Relaxed crystal structures

Pr2Rh3Ge (R-3m), relaxed in r2SCAN+rVV10:
{"group": "R-3m", "cell": {"a": 5.659, "c": 12.033}, "sites": [["Pr", "6c", 0, 0, 0.3716], ["Rh", "9d", 0.5, 0, 0.5], ["Ge", "3a", 0, 0, 0]]}

PrRh3B2 (P6/mmm), relaxed in r2SCAN+rVV10:
{"group": "P6/mmm", "cell": {"a": 5.462, "c": 3.118}, "sites": [["Pr", "1a", 0, 0, 0], ["Rh", "3g", 0.5, 0, 0.5], ["B", "2c", "1/3", "2/3", 0]]}

PrRh3B2 (P6/mmm), relaxed in PBEsol:
{"group": "P6/mmm", "cell": {"a": 5.451, "c": 3.095}, "sites": [["Pr", "1a", 0, 0, 0], ["Rh", "3g", 0.5, 0, 0.5], ["B", "2c", "1/3", "2/3", 0]]}

PrRh3Si2 (Imma), relaxed in r2SCAN+rVV10:
{"group": "Imma", "cell": {"a": 7.135, "b": 9.713, "c": 5.584}, "sites": [["Pr", "4e", 0, 0.25, 0.714], ["Rh", "4c", 0.25, 0.25, 0.25], ["Rh", "8f", 0.2831, 0, 0], ["Si", "8h", 0, 0.0779, 0.1984]]}

PrRhSn (P-62m), relaxed in r2SCAN+rVV10:
{"group": "P-62m", "cell": {"a": 7.444, "c": 4.179}, "sites": [["Pr", "3f", 0.5852, 0, 0], ["Sn", "3g", 0.2474, 0, 0.5], ["Rh", "1a", 0, 0, 0], ["Rh", "2d", "1/3", "2/3", 0.5]]}

Pr2Rh3Ir3B4 (P6/mmm), relaxed in r2SCAN+rVV10:
{"group": "P6/mmm", "cell": {"a": 5.479, "c": 6.276}, "sites": [["Pr", "2e", 0, 0, 0.2504], ["Rh", "3f", 0.5, 0, 0], ["Ir", "3g", 0.5, 0, 0.5], ["B", "4h", "1/3", "2/3", 0.2525]]}

PrRh2IrB2 (Cmmm), relaxed in r2SCAN+rVV10:
{"group": "Cmmm", "cell": {"a": 5.484, "b": 9.488, "c": 3.12}, "sites": [["Pr", "2a", 0, 0, 0], ["Ir", "2c", 0.5, 0, 0.5], ["Rh", "4f", 0.25, 0.25, 0.5], ["B", "4i", 0, 0.3342, 0]]}

Pr2Ru3Rh3B4 (P6/mmm), relaxed in r2SCAN+rVV10:
{"group": "P6/mmm", "cell": {"a": 5.56, "c": 5.996}, "sites": [["Pr", "2e", 0, 0, 0.2502], ["Rh", "3f", 0.5, 0, 0], ["Ru", "3g", 0.5, 0, 0.5], ["B", "4h", "1/3", "2/3", 0.254]]}

Pr2Rh2Cd (P4/mbm), relaxed in r2SCAN+rVV10:
{"group": "P4/mbm", "cell": {"a": 7.579, "c": 3.925}, "sites": [["Pr", "4h", 0.1692, 0.6692, 0.5], ["Rh", "4g", 0.3669, 0.8669, 0], ["Cd", "2a", 0, 0, 0]]}

La2Rh2Cd (P4/mbm), relaxed in r2SCAN+rVV10:
{"group": "P4/mbm", "cell": {"a": 7.667, "c": 3.893}, "sites": [["La", "4h", 0.1677, 0.6677, 0.5], ["Rh", "4g", 0.3627, 0.8627, 0], ["Cd", "2a", 0, 0, 0]]}

Pr2Os3Rh3B4 (P6/mmm), relaxed in r2SCAN+rVV10:
{"group": "P6/mmm", "cell": {"a": 5.585, "c": 6.013}, "sites": [["Pr", "2e", 0, 0, 0.2489], ["Rh", "3f", 0.5, 0, 0], ["Os", "3g", 0.5, 0, 0.5], ["B", "4h", "1/3", "2/3", 0.2539]]}

PrRh2IrB2 (P6/mmm), relaxed in r2SCAN+rVV10:
{"group": "P6/mmm", "cell": {"a": 5.47, "c": 9.409}, "sites": [["Pr", "2e", 0, 0, 0.1673], ["Pr", "1b", 0, 0, 0.5], ["Ir", "3f", 0.5, 0, 0], ["Rh", "6i", 0.5, 0, 0.3351], ["B", "4h", "1/3", "2/3", 0.1657], ["B", "2d", "1/3", "2/3", 0.5]]}

PrRh2IrB2 (P6222), relaxed in r2SCAN+rVV10:
{"group": "P6_222", "cell": {"a": 5.47, "c": 9.4}, "sites": [["Pr", "3b", 0, 0, 0.5], ["Ir", "3c", 0.5, 0, 0], ["Rh", "6f", 0.5, 0, 0.3341], ["B", "6j", 0.3314, 0.6628, 0.5]]}

PrRh2IrB2 (Cccm), relaxed in r2SCAN+rVV10:
{"group": "Cccm", "cell": {"a": 5.479, "b": 9.497, "c": 6.237}, "sites": [["Pr", "4a", 0, 0, 0.25], ["Rh", "4d", 0, 0.5, 0], ["Ir", "4e", 0.25, 0.25, 0], ["Rh", "4f", 0.25, 0.75, 0], ["B", "8h", 0, 0.3326, 0.25]]}

PrRuRh2B2 (P6222), relaxed in r2SCAN+rVV10:
{"group": "P6_222", "cell": {"a": 5.576, "c": 8.926}, "sites": [["Pr", "3b", 0, 0, 0.5], ["Ru", "3c", 0.5, 0, 0], ["Rh", "6f", 0.5, 0, 0.3342], ["B", "6j", 0.33, 0.66, 0.5]]}
